Relaxed surfaces of La2Ni2O5 (C2/c)

Miller indices refer to the conventional cell with roughly a = 7.8 Å, b = 7.8 Å, c = 7.5 Å, beta = 93.7°. A slab's termination, or an adsorbate's site, needn't be the most stable one. Unless it was free, the lattice is the bulk crystal's, which may come from another functional.

A (011) slab (12 La, 12 Ni and 30 O atoms), relaxed in r2SCAN+U:
54
Lattice="7.8367 0 0 0.5827 10.8179 0 0 0 23.4595" pbc="T T F"
O 0.504 4.431 7.915
O 4.435 6.05 8.177
O 0.758 9.727 8.265
Ni 0.361 2.763 8.944
La 6.472 5.342 8.904
La 2.334 5.39 8.935
O 2.439 2.332 9.035
O 6.056 2.846 8.984
Ni 4.28 2.437 9.106
Ni 4.536 7.79 9.169
Ni 0.617 8.083 9.155
O 6.593 8.181 9.176
La 6.684 10.587 9.203
La 2.599 10.663 9.181
O 2.48 7.966 9.365
O 4.558 9.65 9.932
O 0.428 6.491 10.114
O 0.105 0.953 10.273
O 4.462 1.478 10.605
O 0.418 3.624 10.642
O 4.709 6.806 10.885
O 2.659 5.216 11.382
La 2.349 2.599 11.706
La 6.344 2.61 11.68
Ni 0.578 5.19 11.733
Ni 4.493 5.19 11.733
O 6.862 10.301 11.717
Ni 0.867 10.596 11.737
Ni 4.784 10.598 11.734
O 2.125 0.078 11.76
La 2.639 7.764 11.789
La 6.637 7.778 11.77
O 6.329 5.16 12.079
O 4.279 3.573 12.584
O 0.736 6.747 12.835
O 4.519 8.899 12.865
O 1.048 9.418 13.206
O 0.727 3.893 13.362
O 4.431 0.728 13.538
O 6.509 2.415 14.105
O 2.397 2.197 14.301
Ni 0.536 2.301 14.32
Ni 4.454 2.59 14.3
La 6.975 10.535 14.29
La 2.889 10.611 14.27
Ni 4.704 7.94 14.364
O 6.546 8.04 14.425
La 6.653 4.997 14.529
O 2.931 7.525 14.497
Ni 0.796 7.619 14.525
La 2.513 5.036 14.575
O 0.395 0.654 15.207
O 4.555 4.33 15.293
O 0.641 5.952 15.558

A (011) slab (12 La, 12 Ni and 30 O atoms, net moment 4 μB), relaxed in r2SCAN+U:
54
Lattice="7.8367 0 0 0.5827 10.8179 0 0 0 23.4595" pbc="T T F"
O 0.668 4.76 7.763
O 4.53 6.307 8.059
O 0.674 9.744 8.263
Ni 1.025 3.215 8.645
O 2.444 2.033 8.77
La 6.531 5.478 8.826
La 2.522 5.709 8.944
Ni 4.185 2.458 9.125
O 5.724 3.317 9.17
Ni 4.578 7.914 9.189
Ni 0.602 8.133 9.192
O 6.597 8.202 9.265
La 2.506 10.598 9.277
La 6.657 10.582 9.304
O 2.472 8.06 9.381
O 4.559 9.682 10
O 0.467 6.549 10.148
O 0.55 3.619 10.385
O 0.052 0.86 10.486
O 4.453 1.434 10.645
O 4.634 6.8 10.842
O 2.649 5.219 11.389
La 6.401 2.668 11.536
Ni 0.601 5.159 11.622
La 2.358 2.545 11.708
Ni 4.478 5.173 11.702
La 6.589 7.735 11.805
O 6.833 10.193 11.838
Ni 4.768 10.568 11.828
O 2.095 0.025 11.883
La 2.602 7.763 11.903
Ni 0.831 10.501 11.878
O 6.34 5.139 11.963
O 4.277 3.548 12.559
O 0.675 6.647 12.858
O 4.49 8.849 12.915
O 0.684 3.783 13.172
O 1.053 9.31 13.358
O 4.391 0.648 13.673
O 6.492 2.378 14.016
Ni 0.5 2.264 14.25
O 2.366 2.202 14.253
Ni 4.466 2.542 14.27
Ni 4.701 7.809 14.422
La 6.953 10.482 14.359
La 2.864 10.595 14.361
La 2.487 4.931 14.532
La 6.63 4.912 14.451
O 2.936 7.34 14.458
O 6.524 7.986 14.528
Ni 0.737 7.513 14.556
O 0.367 0.678 15.231
O 4.555 4.28 15.259
O 0.604 5.83 15.523

A (011) slab with H added as an adsorbate (1 H, 12 La, 12 Ni and 30 O atoms, net moment 3 μB), relaxed in r2SCAN+U with the first 17 atoms held:
55
Lattice="7.8367 0 0 0.5827 10.8179 0 0 0 23.4595" pbc="T T F"
O 0.511 4.562 6.619
O 4.424 6.12 6.906
O 0.751 9.745 7.014
Ni 0.395 2.887 7.611
La 6.474 5.434 7.626
O 2.428 2.424 7.699
O 6.055 2.952 7.69
La 2.336 5.478 7.683
Ni 4.266 2.569 7.757
Ni 4.524 7.83 7.927
Ni 0.61 8.113 7.922
O 6.587 8.19 7.928
La 2.582 10.683 7.941
La 6.672 10.589 7.967
O 2.468 8.017 8.145
O 4.552 9.68 8.638
O 0.426 6.528 8.892
O 0.104 0.931 9.114
O 4.438 1.42 9.427
O 0.459 3.653 9.357
O 4.683 6.839 9.648
La 2.394 2.558 10.28
La 6.309 2.597 10.26
O 2.638 5.311 10.293
Ni 0.562 5.204 10.471
Ni 4.483 5.222 10.496
La 6.615 7.798 10.516
O 6.864 10.263 10.52
Ni 0.86 10.563 10.538
Ni 4.786 10.583 10.511
O 2.113 0.05 10.552
La 2.639 7.832 10.558
O 6.319 5.163 10.783
O 4.251 3.606 11.35
O 4.522 8.909 11.635
O 0.671 6.691 11.689
O 1.056 9.366 12.028
O 0.684 3.904 12.107
O 4.418 0.685 12.414
O 6.501 2.419 12.802
O 2.389 2.243 13.017
Ni 0.525 2.312 13.042
Ni 4.453 2.549 13.024
La 2.591 4.97 13.043
La 6.976 10.554 13.046
La 2.887 10.662 13.02
La 6.592 4.891 13.154
Ni 4.72 7.849 13.234
O 2.926 7.447 13.317
Ni 0.792 7.687 13.288
O 6.553 8.022 13.332
O 0.385 0.686 13.974
O 4.555 4.323 13.993
O 0.656 5.98 14.442
H 0.749 6.145 15.384

A (011) slab with H added as an adsorbate (1 H, 12 La, 12 Ni and 30 O atoms, net moment 5 μB), relaxed in r2SCAN+U with the first 17 atoms held:
55
Lattice="7.8367 0 0 0.5827 10.8179 0 0 0 23.4595" pbc="T T F"
O 0.511 4.562 6.619
O 4.424 6.12 6.906
O 0.751 9.745 7.014
Ni 0.395 2.887 7.611
La 6.474 5.434 7.626
O 2.428 2.424 7.699
O 6.055 2.952 7.69
La 2.336 5.478 7.683
Ni 4.266 2.569 7.757
Ni 4.524 7.83 7.927
Ni 0.61 8.113 7.922
O 6.587 8.19 7.928
La 2.582 10.683 7.941
La 6.672 10.589 7.967
O 2.468 8.017 8.145
O 4.552 9.68 8.638
O 0.426 6.528 8.892
O 0.105 0.997 9.01
O 4.431 1.471 9.345
O 0.409 3.654 9.355
O 4.775 6.786 9.64
O 2.705 5.225 10.056
La 2.327 2.574 10.382
La 6.322 2.593 10.387
O 2.1 0.018 10.48
Ni 0.641 5.169 10.514
Ni 4.507 5.176 10.517
La 2.685 7.808 10.535
O 6.836 10.354 10.459
Ni 0.843 10.607 10.463
Ni 4.765 10.617 10.501
La 6.686 7.784 10.567
O 6.354 5.124 10.923
O 4.18 3.565 11.404
O 0.859 6.712 11.64
O 4.597 8.91 11.604
O 0.987 9.377 11.865
O 0.984 3.803 12.083
O 4.238 0.74 12.369
O 6.486 2.298 12.756
La 2.842 10.41 13.03
La 6.961 10.57 12.996
Ni 4.519 2.603 13.133
Ni 0.621 2.166 13.172
Ni 4.771 7.829 13.208
O 6.605 7.928 13.239
La 6.797 4.854 13.312
La 2.627 5.07 13.307
Ni 0.787 7.534 13.368
O 2.942 7.699 13.357
O 2.593 2.42 13.897
O 0.423 0.393 14.047
O 4.707 4.409 14.07
O 0.753 5.851 14.364
H 2.597 2.359 14.86

A (011) slab with H added as an adsorbate (1 H, 12 La, 12 Ni and 30 O atoms, net moment 3 μB), relaxed in r2SCAN+U with the first 17 atoms held:
55
Lattice="7.8367 0 0 0.5827 10.8179 0 0 0 23.4595" pbc="T T F"
O 0.511 4.562 6.619
O 4.424 6.12 6.906
O 0.751 9.745 7.014
Ni 0.395 2.887 7.611
La 6.474 5.434 7.626
O 2.428 2.424 7.699
O 6.055 2.952 7.69
La 2.336 5.478 7.683
Ni 4.266 2.569 7.757
Ni 4.524 7.83 7.927
Ni 0.61 8.113 7.922
O 6.587 8.19 7.928
La 2.582 10.683 7.941
La 6.672 10.589 7.967
O 2.468 8.017 8.145
O 4.552 9.68 8.638
O 0.426 6.528 8.892
O 0.103 1.013 8.995
O 4.426 1.482 9.348
O 0.429 3.65 9.357
O 4.763 6.763 9.624
O 2.694 5.203 10.092
La 2.351 2.586 10.371
La 6.333 2.597 10.367
O 2.103 0.093 10.508
Ni 0.617 5.17 10.504
Ni 4.511 5.159 10.509
O 6.84 10.366 10.458
Ni 0.849 10.631 10.451
Ni 4.761 10.625 10.491
La 2.69 7.773 10.561
La 6.649 7.776 10.592
O 6.355 5.116 10.89
O 4.204 3.55 11.407
O 4.58 8.935 11.556
O 0.83 6.672 11.663
O 0.996 9.388 11.818
O 0.903 3.8 12.138
O 4.276 0.738 12.434
O 6.6 2.257 12.721
La 2.881 10.307 13.015
La 6.931 10.481 12.988
Ni 4.557 2.585 13.118
Ni 0.578 2.241 13.164
Ni 4.766 7.885 13.239
O 6.676 7.944 13.207
La 6.761 5.012 13.299
La 2.645 5.137 13.31
O 2.842 7.736 13.303
Ni 0.801 7.542 13.381
O 2.414 2.409 13.743
O 0.433 0.541 13.94
O 4.701 4.308 14.068
O 0.766 5.824 14.382
H 2.382 2.212 14.685

A (011) slab with H added as an adsorbate (1 H, 12 La, 12 Ni and 30 O atoms, net moment 3 μB), relaxed in r2SCAN+U with the first 17 atoms held:
55
Lattice="7.8367 0 0 0.5827 10.8179 0 0 0 23.4595" pbc="T T F"
O 0.511 4.562 6.619
O 4.424 6.12 6.906
O 0.751 9.745 7.014
Ni 0.395 2.887 7.611
La 6.474 5.434 7.626
O 2.428 2.424 7.699
O 6.055 2.952 7.69
La 2.336 5.478 7.683
Ni 4.266 2.569 7.757
Ni 4.524 7.83 7.927
Ni 0.61 8.113 7.922
O 6.587 8.19 7.928
La 2.582 10.683 7.941
La 6.672 10.589 7.967
O 2.468 8.017 8.145
O 4.552 9.68 8.638
O 0.426 6.528 8.892
O 0.092 0.981 9.028
O 4.459 1.454 9.34
O 0.403 3.663 9.349
O 4.741 6.813 9.63
O 2.7 5.162 10.065
La 2.368 2.581 10.408
La 6.36 2.598 10.399
O 2.119 0.086 10.479
Ni 0.612 5.2 10.489
Ni 4.517 5.194 10.488
La 2.679 7.829 10.517
O 6.864 10.274 10.471
Ni 0.868 10.595 10.48
Ni 4.78 10.587 10.492
La 6.634 7.761 10.613
O 6.349 5.211 10.91
O 4.294 3.57 11.335
O 4.455 8.895 11.642
O 0.988 6.683 11.68
O 1.075 9.401 11.911
O 0.692 3.834 12.048
O 4.433 0.697 12.327
O 6.513 2.367 12.836
O 2.399 2.229 13.034
Ni 0.532 2.259 13.039
Ni 4.471 2.539 13.043
La 6.986 10.495 13.034
La 2.914 10.584 13.02
O 6.661 7.944 13.174
La 2.482 4.872 13.265
La 6.623 4.915 13.322
Ni 4.778 7.951 13.343
Ni 0.719 7.508 13.389
O 2.847 7.798 13.843
O 0.399 0.629 13.948
O 4.537 4.268 14.062
O 0.693 5.794 14.357
H 2.801 7.579 14.783

A (011) slab with H added as an adsorbate (1 H, 12 La, 12 Ni and 30 O atoms, net moment 3 μB), relaxed in r2SCAN+U with the first 17 atoms held:
55
Lattice="7.8367 0 0 0.5827 10.8179 0 0 0 23.4595" pbc="T T F"
O 0.511 4.562 6.619
O 4.424 6.12 6.906
O 0.751 9.745 7.014
Ni 0.395 2.887 7.611
La 6.474 5.434 7.626
O 2.428 2.424 7.699
O 6.055 2.952 7.69
La 2.336 5.478 7.683
Ni 4.266 2.569 7.757
Ni 4.524 7.83 7.927
Ni 0.61 8.113 7.922
O 6.587 8.19 7.928
La 2.582 10.683 7.941
La 6.672 10.589 7.967
O 2.468 8.017 8.145
O 4.552 9.68 8.638
O 0.426 6.528 8.892
O 0.096 0.977 9.028
O 4.442 1.466 9.337
O 0.443 3.625 9.366
O 4.715 6.805 9.618
O 2.653 5.26 10.195
La 2.353 2.563 10.432
La 6.337 2.564 10.374
O 2.115 0.082 10.489
Ni 0.568 5.19 10.47
Ni 4.493 5.189 10.459
O 6.866 10.304 10.455
Ni 0.863 10.596 10.473
Ni 4.781 10.601 10.472
La 2.661 7.805 10.588
La 6.598 7.803 10.581
O 6.327 5.117 10.778
O 4.264 3.587 11.336
O 4.533 8.936 11.565
O 0.678 6.661 11.691
O 1.061 9.384 11.904
O 0.732 3.914 12.134
O 4.44 0.723 12.31
O 6.506 2.481 12.829
O 2.389 2.167 12.979
Ni 0.536 2.296 13.041
Ni 4.444 2.554 13.034
La 6.956 10.49 13.031
La 2.915 10.573 12.992
La 2.603 5.076 13.133
La 6.577 4.946 13.168
O 2.846 7.469 13.25
Ni 4.729 7.881 13.229
Ni 0.795 7.687 13.288
O 6.657 8.096 13.267
O 0.394 0.637 13.908
O 4.54 4.311 14.005
O 0.637 5.967 14.493
H 0.657 6.177 15.43

A (011) slab with H added as an adsorbate (1 H, 12 La, 12 Ni and 30 O atoms, net moment 3 μB), relaxed in r2SCAN+U with the first 17 atoms held:
55
Lattice="7.8367 0 0 0.5827 10.8179 0 0 0 23.4595" pbc="T T F"
O 0.511 4.562 6.619
O 4.424 6.12 6.906
O 0.751 9.745 7.014
Ni 0.395 2.887 7.611
La 6.474 5.434 7.626
O 2.428 2.424 7.699
O 6.055 2.952 7.69
La 2.336 5.478 7.683
Ni 4.266 2.569 7.757
Ni 4.524 7.83 7.927
Ni 0.61 8.113 7.922
O 6.587 8.19 7.928
La 2.582 10.683 7.941
La 6.672 10.589 7.967
O 2.468 8.017 8.145
O 4.552 9.68 8.638
O 0.426 6.528 8.892
O 0.082 0.981 9.02
O 4.442 1.513 9.386
O 0.447 3.607 9.367
O 4.719 6.775 9.603
O 2.661 5.22 10.172
La 6.353 2.587 10.412
Ni 0.577 5.179 10.444
O 6.859 10.293 10.446
O 2.112 0.089 10.489
La 2.378 2.578 10.46
Ni 4.494 5.189 10.505
Ni 0.857 10.601 10.464
Ni 4.779 10.595 10.475
La 2.656 7.785 10.59
La 6.603 7.785 10.564
O 6.337 5.113 10.785
O 4.24 3.665 11.526
O 4.537 8.914 11.565
O 0.71 6.655 11.651
O 1.045 9.376 11.87
O 0.719 3.856 12.088
O 4.442 0.671 12.331
O 6.486 2.483 12.864
O 2.378 2.118 13.008
La 6.955 10.397 13.023
La 2.885 10.52 12.985
Ni 0.514 2.251 13.052
Ni 4.442 2.451 13.078
La 6.688 4.996 13.189
La 2.47 5.068 13.182
O 2.834 7.448 13.243
Ni 4.712 7.822 13.214
O 6.641 7.978 13.233
Ni 0.768 7.528 13.352
O 0.36 0.591 13.909
O 4.508 4.103 14.336
O 0.633 5.759 14.309
H 4.505 3.869 15.268

A (011) slab (12 La, 12 Ni and 30 O atoms, net moment 4 μB), relaxed in r2SCAN+U with the first 17 atoms held:
54
Lattice="7.8367 0 0 0.5827 10.8179 0 0 0 23.4595" pbc="T T F"
O 0.511 4.562 6.619
O 4.424 6.12 6.906
O 0.751 9.745 7.014
Ni 0.395 2.887 7.611
La 6.474 5.434 7.626
O 2.428 2.424 7.699
O 6.055 2.952 7.69
La 2.336 5.478 7.683
Ni 4.266 2.569 7.757
Ni 4.524 7.83 7.927
Ni 0.61 8.113 7.922
O 6.587 8.19 7.928
La 2.582 10.683 7.941
La 6.672 10.589 7.967
O 2.468 8.017 8.145
O 4.552 9.68 8.638
O 0.426 6.528 8.892
O 0.101 0.97 9.03
O 4.453 1.453 9.334
O 0.419 3.646 9.351
O 4.71 6.815 9.636
O 2.663 5.216 10.12
La 2.357 2.593 10.426
La 6.345 2.595 10.379
O 2.12 0.081 10.503
Ni 0.576 5.191 10.481
Ni 4.495 5.191 10.483
La 6.632 7.785 10.54
O 6.865 10.296 10.462
Ni 0.865 10.599 10.483
Ni 4.785 10.599 10.483
La 2.644 7.788 10.581
O 6.326 5.167 10.847
O 4.28 3.565 11.327
O 0.739 6.734 11.613
O 4.536 8.925 11.628
O 1.046 9.409 11.934
O 0.726 3.85 12.068
O 4.432 0.697 12.334
O 6.519 2.361 12.813
O 2.397 2.189 13.03
Ni 0.539 2.267 13.04
Ni 4.463 2.55 13.036
La 6.986 10.515 13.025
La 2.894 10.604 12.999
Ni 4.719 7.812 13.206
La 6.651 4.901 13.283
La 2.513 4.952 13.33
O 2.929 7.444 13.283
O 6.559 7.954 13.263
Ni 0.759 7.497 13.353
O 0.397 0.636 13.95
O 4.562 4.261 14.057
O 0.642 5.819 14.343
